Crystal record: Sb4In2SeS7Cl2 (P1)

Sb4In2SeS7Cl2 was modelled from Bi2InSe4Cl (C2/m; itself a constructed crystal) by replacing Bi by Sb, then replacing 87.5% of the Se by S in an ordered pattern.

We optimised the atoms and lattice with plane-wave PBEsol in VASP. We then ran the hybrid HSE06 (VASP) on the result. For comparison we relaxed it with the machine-learned potential PET-OMAD-S.

Computing times, on virtual CPUs of a shared AMD EPYC server
Method | k-points | One run
PBEsol (VASP) | 4×3×3 | 4.6 min on 2 CPUs
HSE06 (VASP) | 2×2×2 | 3.5 min on 16 CPUs
PET-OMAD-S | n/a | under 1 s on 1 CPU
One run is the wall time to compute the 16-atom cell from scratch, at fixed geometry with those k-points, plus any analysis of its bands, orbitals and charges, which differs between methods.

Spin-orbit coupling is left out of the properties listed below, though the crystal holds Sb. The formation energy's elemental references include the S8 molecule.

Triclinic, P1 (No. 1), with a = 6.434 Å, b = 7.708 Å, c = 8.222 Å, α = 103.6°, β = 104.5°, γ = 107.5°
Cl (0.505, 0.003, 0.504), (0.501, 0.500, 0.501)
S (0.993, 0.079, 0.322), (0.997, 0.581, 0.325), (0.006, 0.921, 0.675), (0.006, 0.419, 0.674), (0.309, 0.341, 0.054), (0.687, 0.162, 0.949), (0.688, 0.656, 0.946)
Se (0.320, 0.845, 0.058)
In (0.991, 0.001, 0.997), (0.994, 0.494, 0.998)
Sb (0.314, 0.261, 0.730), (0.301, 0.752, 0.705), (0.692, 0.742, 0.276), (0.695, 0.244, 0.285)

At 0 K, PET-OMAD-S finds no imaginary vibration in a supercell of 32 atoms. Its PBEsol energy of mixing from Sb2InSe4Cl and Sb2InS4Cl in the C2/m structure is +4 meV/atom.

Band gap (eV): PBEsol gives 1.07, HSE06 gives 1.78
Formation energy (eV/atom): PBEsol gives −0.485, PET-OMAD-S gives −0.490
Volume per atom (Å³): PBEsol gives 22.18, PET-OMAD-S gives 22.21
Bulk modulus (GPa): PET-OMAD-S gives 50

In PBEsol the gap is indirect; the conduction edge is mainly Sb p, In s and S p.